Relaxed structures from a DFT study of randomly placed Ru atoms on Al sites in RuAl (Pm-3m); 11.8 per 100 lattice sites, or 24% of the Al sites

They can include metastable forms, forms that only their symmetry keeps from distorting, and reference structures, such as a clean host or a free molecule. Many lattices were held, and may come from another functional. Learned potentials proposed many of the starting structures, and made any amorphous part.

A periodic cell (81 Al and 131 Ru atoms), relaxed in PBEsol with the lattice free:
212
Lattice="-0.002 -11.8982 5.9586 2.9976 -5.9538 -11.9272 15.0154 2.9808 2.9867" pbc="T T T"
Ru 3.013 -5.973 -11.896
Al 4.551 -7.364 -10.386
Ru 2.93 -8.999 -8.96
Ru 6.036 -8.936 -8.998
Ru 8.998 -5.941 -8.97
Ru 12.035 -5.927 -8.975
Ru 2.999 -5.932 -8.903
Ru 6.015 -5.927 -8.943
Ru 4.487 -7.543 -7.599
Al 4.522 -13.4 -7.476
Al 4.537 -10.423 -7.517
Al 7.507 -10.413 -7.479
Al 7.535 -7.455 -7.512
Al 10.492 -7.492 -7.505
Al 7.479 -4.45 -7.493
Al 10.525 -4.456 -7.519
Al 4.505 -4.345 -7.545
Ru 10.491 -10.492 -7.404
Al 13.408 -7.445 -7.438
Al 16.514 -4.454 -7.447
Al 13.448 -4.413 -7.377
Ru 15.039 -8.895 -6.108
Ru 5.94 -5.92 -6.1
Ru 5.982 -14.879 -5.965
Ru 2.964 -14.846 -5.955
Ru 6.005 -11.858 -5.951
Ru 8.978 -11.918 -5.955
Ru 3.083 -11.843 -5.968
Ru 3.037 -8.947 -5.988
Ru 6.008 -8.891 -5.984
Ru 8.975 -8.899 -5.97
Ru 17.94 -8.918 -5.957
Ru 11.918 -5.965 -6.016
Ru 15.026 -5.978 -5.995
Ru 8.983 -5.922 -6.004
Ru 8.976 -3.068 -5.97
Ru 11.919 -2.955 -5.955
Ru 12.075 -11.905 -5.89
Ru 12.027 -8.975 -5.939
Ru 3.249 -5.894 -5.942
Ru 3.061 -3.061 -5.888
Ru 6.037 -2.979 -5.929
Ru 14.996 -3 -5.896
Ru 1.431 -4.707 -4.698
Al 13.461 -7.355 -4.572
Al 4.518 -16.35 -4.47
Al 7.486 -16.355 -4.507
Al 4.516 -13.403 -4.469
Al 7.46 -13.387 -4.474
Ru 10.499 -13.422 -4.492
Al 13.548 -13.449 -4.49
Al 7.524 -10.369 -4.486
Al 10.496 -10.421 -4.475
Al 4.559 -7.48 -4.473
Al 10.475 -7.437 -4.488
Ru 7.417 -7.233 -4.51
Al 10.51 -4.471 -4.453
Al 13.384 -4.527 -4.544
Ru 10.328 -1.484 -4.468
Al 13.431 -1.456 -4.518
Ru 13.74 -10.295 -4.419
Ru 16.38 -7.611 -4.404
Ru 7.358 -4.676 -4.426
Al 16.538 -4.445 -4.429
Ru 4.575 -10.426 -4.346
Ru 16.369 -10.294 -4.331
Ru 4.757 -4.45 -4.254
Ru 16.472 -1.608 -4.272
Ru 2.855 -3.028 -3.129
Ru 2.931 -14.86 -3.006
Ru 8.989 -14.871 -2.993
Ru 12.003 -14.86 -2.998
Ru 15.015 -14.908 -2.955
Ru 6.017 -14.841 -2.979
Ru 14.978 -12.002 -2.959
Ru 2.948 -11.922 -3.031
Ru 8.997 -11.883 -2.983
Ru 12.08 -11.916 -3.024
Ru 2.984 -8.883 -3.033
Ru 6.046 -8.87 -2.968
Ru 8.987 -8.876 -3.002
Ru 12.065 -8.901 -3.013
Ru 3.055 -5.97 -3.03
Ru 11.959 -5.977 -2.974
Ru 14.986 -5.936 -3.002
Ru 14.789 -3.058 -3.03
Ru 11.987 -2.968 -2.985
Ru 6.258 -2.825 -2.964
Ru 6.042 -11.885 -2.947
Ru 8.997 -5.94 -2.941
Ru 8.98 -3.045 -2.95
Ru 14.836 -8.756 -2.838
Ru 5.994 -6.092 -2.765
Ru 16.39 -10.334 -1.677
Ru 4.476 -13.297 -1.556
Ru 10.605 -10.334 -1.621
Ru 4.525 -4.28 -1.64
Ru 16.476 -4.293 -1.612
Ru 4.407 -1.712 -1.622
Al 7.543 -13.404 -1.483
Al 10.505 -13.377 -1.527
Al 16.51 -13.425 -1.458
Al 1.477 -10.41 -1.499
Al 4.493 -10.401 -1.479
Al 7.505 -10.354 -1.495
Al 1.507 -7.46 -1.495
Al 16.537 -7.353 -1.471
Al 1.517 -4.516 -1.538
Al 10.528 -1.523 -1.49
Al 1.53 -1.411 -1.538
Al 13.477 -13.435 -1.425
Al 13.487 -10.464 -1.43
Al 4.439 -7.534 -1.393
Al 7.596 -7.489 -1.361
Al 10.508 -7.449 -1.435
Al 13.427 -7.318 -1.379
Al 7.52 -4.489 -1.407
Al 10.557 -4.465 -1.437
Al 13.42 -4.505 -1.407
Al 13.467 -1.471 -1.449
Al 7.588 -1.403 -1.379
Ru 9.046 -11.822 -0.086
Ru 3.006 -5.916 -0.069
Ru 3.015 -11.931 -0.026
Ru 6.072 -11.947 0.004
Ru 11.954 -11.904 -0.013
Ru 15.041 -11.92 0.003
Ru 2.969 -8.982 -0.003
Ru 6.019 -8.956 0.029
Ru 9.053 -8.98 0.03
Ru 12.026 -8.924 0.007
Ru 15.017 -8.913 -0.033
Ru 9.021 -5.951 0.041
Ru 5.973 -5.935 -0.032
Ru 15.042 -5.894 -0.018
Ru 2.985 -2.999 0.006
Ru 6.012 -2.951 -0.012
Ru 9.016 -2.961 0.02
Ru 14.987 -2.952 0.023
Ru 3.044 -0.027 -0.031
Ru 5.97 -0.01 -0.036
Ru 11.993 0.018 0.026
Ru 15.07 -0.041 -0.036
Ru 9.082 0.073 -0.02
Ru 11.983 -5.943 0.072
Ru 12.044 -2.927 0.069
Al 1.452 -13.334 1.42
Al 4.458 -7.449 1.439
Al 4.539 -13.412 1.478
Ru 7.773 -13.314 1.459
Al 16.501 -10.464 1.513
Al 1.446 -10.408 1.492
Al 4.517 -10.435 1.477
Al 7.513 -10.406 1.525
Al 10.556 -10.403 1.514
Al 13.485 -10.408 1.479
Al 1.516 -7.475 1.512
Al 7.507 -7.438 1.498
Al 10.525 -7.444 1.507
Al 13.525 -7.394 1.526
Al 1.54 -4.56 1.544
Al 4.527 -4.507 1.458
Al 7.509 -4.486 1.509
Al 10.496 -4.466 1.496
Al 13.498 -4.471 1.521
Al 4.509 -1.48 1.466
Al 10.504 -1.505 1.481
Ru 7.559 -1.387 1.495
Al 10.501 1.575 1.458
Ru 13.568 1.29 1.586
Ru 13.509 -1.303 1.651
Ru 3.022 -11.945 2.923
Ru 15.009 -8.938 2.948
Ru 6.02 -2.992 2.931
Ru 6.044 -11.965 2.992
Ru 11.985 -11.918 2.986
Ru 14.963 -11.929 2.993
Ru 3.002 -8.963 2.955
Ru 5.983 -8.924 2.978
Ru 9.01 -8.93 2.992
Ru 12.039 -8.895 2.977
Ru 3.022 -5.97 2.967
Ru 5.986 -5.979 2.98
Ru 9.004 -5.962 3.006
Ru 12.002 -5.923 3.023
Ru 15.02 -5.928 2.985
Ru 9.006 -2.995 2.978
Ru 15.033 -2.963 2.977
Ru 11.989 -2.947 3.004
Ru 15.226 0.041 3.036
Ru 11.849 0.065 3.03
Ru 9.034 -11.836 3.056
Ru 13.529 -1.348 4.206
Al 1.504 -10.424 4.448
Al 4.463 -10.432 4.429
Al 13.507 -10.382 4.499
Ru 7.439 -10.303 4.518
Al 10.589 -10.329 4.455
Al 4.463 -7.455 4.456
Al 7.507 -7.417 4.476
Al 10.536 -7.442 4.461
Al 13.552 -7.439 4.47
Al 10.479 -4.506 4.477
Al 13.544 -4.484 4.464
Ru 9.012 -8.896 5.943
Ru 14.997 -8.951 5.989
Ru 5.962 -8.901 5.968
Ru 12.062 -8.923 5.994
Ru 12.035 -5.931 6.005
Ru 14.963 -5.907 6.035
Al 7.493 -10.397 7.423
Al 13.542 -7.469 7.471

A periodic cell (81 Al and 131 Ru atoms), relaxed in PBEsol with the lattice free:
212
Lattice="-2.9926 5.9651 -11.9751 2.9673 -11.9533 -5.9929 -14.8921 -2.9912 -0.0221" pbc="T T T"
Al -13.473 -7.505 -16.574
Al -7.485 -7.544 -16.558
Al -10.397 -7.54 -16.543
Al -4.509 -7.503 -16.478
Al -1.494 -4.449 -16.448
Ru -4.543 -4.411 -16.281
Ru -11.963 -5.993 -15.184
Ru -11.974 -8.905 -15.016
Ru -8.999 -8.925 -14.961
Ru -8.938 -5.962 -15.037
Ru -6.077 -6.022 -15.033
Ru -2.984 -5.996 -15.026
Ru -0.024 -5.956 -14.99
Ru -14.863 -5.942 -14.979
Ru -8.983 -3.046 -15.015
Ru -11.868 -2.948 -15.006
Ru -6.102 -2.9 -14.99
Ru -2.947 -2.928 -14.971
Ru -14.867 -2.971 -14.923
Ru -4.536 -4.465 -13.712
Al -13.407 -10.441 -13.481
Al -10.496 -10.402 -13.55
Al -4.53 -7.469 -13.514
Al -13.396 -7.426 -13.49
Ru -1.418 -7.45 -13.491
Ru -10.555 -7.268 -13.498
Ru -10.593 -4.691 -13.53
Ru -13.208 -4.554 -13.498
Al -7.47 -4.476 -13.485
Al -1.501 -4.47 -13.481
Al -4.516 -1.494 -13.461
Al -4.492 1.429 -13.485
Al -7.439 1.475 -13.487
Al -7.514 -7.514 -13.446
Al -16.496 -1.551 -13.441
Al -13.322 -1.619 -13.379
Ru -10.234 -1.506 -13.429
Ru -7.687 -1.494 -13.399
Al -1.483 -1.526 -13.422
Ru -5.985 -5.964 -12.06
Ru -3.042 -5.984 -12.081
Ru -8.98 -8.977 -11.999
Ru -11.921 -8.915 -12.002
Ru -3.012 -8.949 -11.987
Ru -8.969 -5.955 -11.978
Ru -0.001 -5.955 -11.999
Ru -14.922 -3.032 -12.004
Ru -6.006 -2.988 -12.032
Ru -3.046 -3.042 -12.028
Ru -14.876 -0.06 -11.998
Ru -11.902 -0.069 -11.952
Ru -6.023 -0.014 -11.974
Ru -3.014 -0.042 -11.96
Ru -11.922 2.92 -11.989
Ru -8.893 2.941 -11.99
Ru -14.93 2.965 -12.02
Ru -3.063 3 -12.014
Ru -5.931 -9.033 -11.944
Ru -0.082 -8.967 -11.934
Ru -14.832 -5.95 -11.944
Ru -8.976 -3.095 -11.927
Ru -11.788 -3.041 -11.898
Ru -8.964 0.074 -11.895
Ru -5.937 2.889 -11.897
Ru -11.956 -5.94 -11.803
Al -4.515 -7.445 -10.552
Al -1.59 -4.543 -10.556
Al -1.587 1.563 -10.6
Al -13.424 -10.479 -10.494
Al -7.443 -10.486 -10.483
Al -13.408 -7.559 -10.493
Al -10.385 -7.528 -10.466
Al -7.45 -7.481 -10.54
Al -1.483 -7.406 -10.542
Al -7.391 -4.509 -10.452
Al -4.506 -4.51 -10.503
Al -4.493 -1.51 -10.485
Al -1.533 -1.53 -10.51
Al -16.406 1.479 -10.533
Al -13.446 1.491 -10.472
Al -4.44 4.461 -10.484
Ru -1.731 -10.46 -10.398
Al -10.457 -10.441 -10.446
Al -10.399 -4.536 -10.384
Ru -13.402 -1.675 -10.412
Al -10.4 -1.452 -10.44
Al -7.442 -1.494 -10.447
Al -4.447 1.445 -10.428
Al -10.489 1.515 -10.417
Al -7.447 1.486 -10.386
Ru -4.294 -10.46 -10.293
Ru -13.517 -4.276 -10.294
Ru -0.057 -3.113 -9.069
Ru -11.924 -11.967 -8.998
Ru -8.898 -12.019 -9.024
Ru -5.96 -12.045 -9.03
Ru -11.918 -8.98 -9.001
Ru -8.888 -9.005 -8.988
Ru -5.96 -8.968 -9.017
Ru -0.06 -8.989 -9.01
Ru -12.002 -5.957 -9.01
Ru -8.927 -6.026 -8.999
Ru -5.963 -6.027 -9.006
Ru -3.008 -6.024 -9.01
Ru -0.023 -5.978 -9.008
Ru -8.955 -2.977 -8.976
Ru -5.94 -2.992 -9.004
Ru -2.95 -2.994 -8.997
Ru -15.141 -2.765 -8.998
Ru -14.937 -0.022 -9.022
Ru -11.931 -0.024 -8.967
Ru -2.932 -0.004 -8.965
Ru -8.966 3.015 -8.994
Ru -5.936 3.024 -8.977
Ru -2.973 2.987 -8.973
Ru -2.945 -8.798 -8.941
Ru -11.821 -2.969 -8.92
Ru -8.969 -0.001 -8.945
Ru -5.948 0 -8.949
Ru -13.65 -4.422 -7.753
Ru -4.401 -10.478 -7.713
Al -13.445 -7.536 -7.572
Al -10.402 -7.536 -7.554
Al -10.366 -4.544 -7.552
Al -7.411 -4.5 -7.569
Ru -1.327 -1.541 -7.571
Al -10.468 -13.436 -7.503
Al -13.408 -10.476 -7.547
Ru -10.397 -10.486 -7.491
Al -7.433 -10.485 -7.513
Al -1.507 -10.464 -7.499
Al 1.461 -10.447 -7.502
Al -7.45 -7.476 -7.503
Al -4.534 -7.451 -7.478
Al -4.466 -4.482 -7.526
Al -1.532 -4.534 -7.48
Al -13.431 -1.451 -7.519
Al -7.461 -1.525 -7.529
Al -4.426 -1.494 -7.514
Al -10.422 1.532 -7.496
Al -7.431 1.531 -7.538
Al -4.471 1.481 -7.465
Al -1.418 -7.427 -7.435
Ru -10.378 -1.431 -7.279
Al -1.57 1.579 -7.348
Ru -11.99 -5.949 -6.198
Ru -5.918 -11.942 -6.056
Ru -5.957 -8.981 -6.05
Ru -11.971 -3.116 -6.139
Ru -2.945 -11.974 -6.04
Ru -11.939 -11.922 -6.015
Ru -8.945 -11.937 -6.012
Ru 2.893 -11.934 -6.008
Ru -2.975 -8.971 -6.032
Ru -0.012 -8.975 -5.952
Ru -11.929 -8.905 -6.019
Ru -8.949 -8.899 -5.973
Ru -8.956 -5.962 -6.012
Ru -5.984 -5.96 -6.015
Ru -2.996 -5.992 -6.016
Ru 0.038 -5.956 -5.982
Ru -8.95 -3.11 -6.013
Ru -14.832 -2.999 -5.998
Ru -5.977 -2.994 -6.025
Ru -2.929 -2.99 -6.019
Ru 0.078 -2.969 -5.99
Ru -14.873 0.026 -5.989
Ru -5.994 -0.025 -5.979
Ru -2.984 0.004 -5.954
Ru -11.97 0.07 -6.016
Ru -8.84 0.054 -5.957
Ru -0.047 -11.895 -5.91
Ru -10.457 -1.529 -4.729
Al -7.432 -10.453 -4.592
Al -10.477 -10.36 -4.561
Al -4.446 -10.447 -4.611
Al -4.518 -7.457 -4.581
Al -4.459 -4.48 -4.574
Al -4.435 -1.55 -4.568
Al -1.502 -7.461 -4.514
Al -13.37 -7.444 -4.465
Al -7.439 -7.428 -4.522
Al 1.535 -7.435 -4.508
Ru -10.571 -7.257 -4.517
Ru -10.623 -4.673 -4.483
Ru -1.462 -4.592 -4.507
Ru -7.427 -4.491 -4.487
Al -7.468 -1.577 -4.505
Al -13.374 -1.505 -4.5
Al -1.464 -1.502 -4.532
Al -1.482 1.515 -4.5
Ru -13.191 -4.6 -4.417
Ru -9.007 -3.033 -3.062
Ru -2.948 -3.032 -3.057
Ru -3 0.008 -3.05
Ru -8.952 -6.011 -2.951
Ru -5.957 -5.951 -3.035
Ru -3.048 -6.012 -3.009
Ru 0.013 -6.009 -2.997
Ru -14.907 -3.033 -3.047
Ru -11.872 -2.981 -2.998
Ru -5.911 -3.002 -2.994
Ru -0.009 -2.974 -2.998
Ru -5.908 -0.205 -2.936
Ru -11.924 -6.028 -2.789
Al -10.394 -4.476 -1.453
Al -7.447 -4.475 -1.502
Al -13.482 -4.435 -1.458
Al -7.479 -1.585 -1.466
Al -10.405 -1.507 -1.455
Ru -1.684 -1.477 -1.473
Ru -4.225 -1.565 -1.431

A periodic cell (81 Al and 131 Ru atoms), relaxed in PBEsol with the lattice free:
212
Lattice="0.0085 -5.9975 11.9444 -8.9329 8.9893 5.9625 -11.905 -8.9801 -2.9865" pbc="T T T"
Al -10.404 -7.513 -1.536
Ru -13.325 -7.296 -1.513
Ru -11.919 -9.005 -0.024
Ru -14.939 -5.991 0.014
Ru -8.941 -6.014 0.008
Ru -8.944 -2.981 -0.029
Ru -5.952 -2.968 -0.027
Ru -11.875 -6.22 0.2
Ru -10.545 -4.411 1.226
Al -7.4 -4.454 1.437
Al -13.332 -4.371 1.398
Al -13.45 -7.672 1.47
Al -10.362 -7.683 1.516
Al -4.495 -4.494 1.469
Al -16.439 -4.372 1.467
Al -16.373 -1.563 1.529
Al -4.456 -1.568 1.53
Al -10.371 -1.461 1.502
Al -7.456 -1.544 1.537
Al -13.426 -1.448 1.528
Al -1.538 -1.472 1.559
Ru -14.842 -5.929 2.749
Ru -8.923 -6.017 2.778
Ru -11.92 -6.025 2.866
Ru -8.975 -3.057 2.941
Ru -2.948 -3.059 2.939
Ru -17.873 0.007 2.924
Ru -3.037 0.038 2.926
Ru -11.903 -11.948 3.028
Ru -11.94 -8.958 3.041
Ru -8.912 -8.969 3.026
Ru -5.99 -5.98 2.969
Ru -17.893 -3.008 3.019
Ru -14.874 -3.031 2.987
Ru -11.849 -3.028 2.98
Ru -6.003 -3.033 3.024
Ru -5.919 -0.055 2.956
Ru -14.908 -0.008 2.971
Ru -11.892 -0.021 2.986
Ru -8.888 -0.01 2.961
Ru -8.915 2.95 2.989
Ru -5.953 3.034 2.989
Ru -13.409 1.496 4.347
Ru -13.6 -7.349 4.433
Al -1.499 -1.532 4.437
Al -7.389 1.414 4.394
Al -13.446 -10.439 4.479
Al -10.431 -10.419 4.496
Al -7.434 -7.468 4.456
Ru -10.387 -7.279 4.465
Ru -16.269 -4.703 4.464
Ru -10.287 -4.682 4.466
Ru -7.649 -4.625 4.487
Al -13.386 -4.522 4.451
Al -4.482 -4.502 4.476
Al -4.47 -1.579 4.47
Al -16.349 -1.521 4.477
Al -13.391 -1.52 4.476
Al -10.401 -1.51 4.489
Al -7.465 -1.54 4.486
Al -19.28 -1.431 4.519
Al -10.403 1.431 4.472
Al -16.392 1.466 4.455
Al -4.517 1.454 4.46
Al -13.397 4.479 4.476
Ru -7.647 4.563 4.541
Ru -10.22 4.502 4.639
Ru -11.942 -8.895 5.923
Ru -11.866 -3.037 5.929
Ru -14.848 -0.03 5.934
Ru -14.89 2.967 5.93
Ru -11.892 2.982 5.931
Ru -5.98 2.994 5.91
Ru -11.937 -11.922 5.96
Ru -14.886 -8.931 5.957
Ru -8.926 -8.918 5.959
Ru -11.948 -5.988 6.024
Ru -5.992 -5.99 5.995
Ru -14.888 -3.051 5.963
Ru -17.849 -3.038 5.957
Ru -8.957 -3.026 5.986
Ru -6.003 -3.028 5.952
Ru -2.977 -2.981 5.97
Ru -17.822 -0.023 5.953
Ru -11.917 -0.022 5.967
Ru -8.906 -0.017 5.993
Ru -5.89 -0.003 5.967
Ru -3.012 -0.01 5.957
Ru -8.839 2.833 5.979
Ru -11.892 6.004 5.953
Ru -8.887 6.178 6.017
Ru -8.91 -6.049 6.123
Ru -14.842 -5.95 6.141
Ru -10.311 4.477 7.249
Al -10.395 -10.417 7.417
Al -16.361 -1.499 7.435
Al -7.398 -1.493 7.448
Al -16.301 1.417 7.422
Al -13.409 1.483 7.429
Al -10.484 1.471 7.448
Ru -4.288 1.682 7.426
Al -13.385 -10.423 7.464
Al -10.449 -7.551 7.511
Al -7.389 -7.555 7.529
Al -16.387 -7.526 7.486
Al -13.376 -7.542 7.538
Al -4.45 -7.502 7.495
Al -10.447 -4.455 7.49
Al -4.476 -4.455 7.481
Al -1.534 -4.467 7.462
Al -16.44 -4.418 7.505
Al -7.375 -4.447 7.517
Al -19.325 -1.502 7.47
Al -13.386 -1.521 7.45
Ru -10.428 -1.456 7.515
Al -4.473 -1.53 7.479
Al -7.33 1.448 7.463
Al -7.419 4.486 7.452
Al -13.354 -4.388 7.551
Ru -11.848 -11.986 8.816
Ru -8.992 -11.965 8.945
Ru -14.902 -5.963 8.918
Ru -11.914 -5.966 8.948
Ru -8.912 -5.966 8.903
Ru -14.846 0.004 8.942
Ru -5.92 0.028 8.938
Ru -8.915 0.076 8.922
Ru -11.895 3.01 8.885
Ru -8.901 2.973 8.9
Ru -8.912 5.971 8.924
Ru -14.832 -9.041 8.987
Ru -11.904 -9.027 9.015
Ru -8.977 -9.035 9.012
Ru -5.913 -9.023 8.955
Ru -17.852 -5.977 8.975
Ru -5.918 -5.985 9.003
Ru -2.995 -5.955 8.991
Ru -14.892 -2.969 8.976
Ru -11.882 -2.968 9.013
Ru -8.907 -2.976 8.959
Ru -5.95 -2.973 9.035
Ru -2.996 -2.984 9.03
Ru -17.867 -2.944 9.01
Ru -11.921 0.016 8.968
Ru -5.948 2.989 8.98
Al -16.302 -7.526 10.411
Al -7.479 -7.517 10.353
Al -4.407 -7.539 10.371
Al -13.445 -7.394 10.388
Al -10.388 -7.433 10.389
Al -16.359 -4.489 10.407
Al -10.368 -4.524 10.44
Al -1.537 -4.508 10.448
Al -16.321 -1.41 10.433
Ru -7.556 -1.369 10.402
Al -4.457 -1.421 10.422
Ru -10.431 1.511 10.443
Al -10.409 4.476 10.43
Al -7.441 -10.491 10.452
Ru -13.426 -4.47 10.547
Al -7.408 -4.495 10.481
Al -13.405 -1.494 10.47
Al -10.395 -1.452 10.455
Al -13.419 1.53 10.46
Al -7.428 1.52 10.487
Ru -7.481 4.507 10.536
Ru -13.204 -10.652 10.552
Ru -10.585 -10.545 10.615
Ru -19.324 -4.462 10.594
Ru -4.545 -4.495 10.663
Ru -14.811 -8.969 11.908
Ru -11.928 -8.792 11.893
Ru -5.95 -6.175 11.905
Ru -17.769 -6.038 11.889
Ru -11.892 -5.987 11.937
Ru -8.859 -6.009 11.943
Ru -0.021 -5.964 11.908
Ru -11.844 -3.001 11.941
Ru -17.791 -2.92 11.913
Ru -5.964 -2.817 11.929
Ru -11.936 3.005 11.933
Ru -14.921 -5.982 11.965
Ru -2.976 -6.022 11.984
Ru -14.938 -2.985 11.961
Ru -8.89 -2.995 11.975
Ru -2.985 -2.932 11.962
Ru -14.864 0.003 11.961
Ru -11.914 -0.008 11.953
Ru -5.971 0.007 11.95
Ru -8.938 0.056 11.985
Ru -8.944 3.006 11.98
Ru -19.316 -4.52 13.188
Ru -7.22 -4.521 13.321
Ru -4.635 -4.506 13.268
Al -13.365 -4.491 13.441
Al -10.385 -4.539 13.431
Ru -13.374 -1.619 13.4
Al -10.375 -1.483 13.442
Al -10.529 1.506 13.419
Al -7.413 1.528 13.415
Al -16.407 -4.489 13.458
Al -7.468 -1.463 13.511
Al -16.389 -1.421 13.478
Al -4.45 -1.441 13.474
Ru -14.908 -3 14.913
Ru -11.861 -0.082 14.948
Ru -5.982 0.025 14.938
Ru -8.954 0.072 14.925
Ru -8.986 2.962 14.881
Ru -11.808 -2.971 14.971
Al -10.462 1.499 16.41
Al -7.395 1.554 16.377
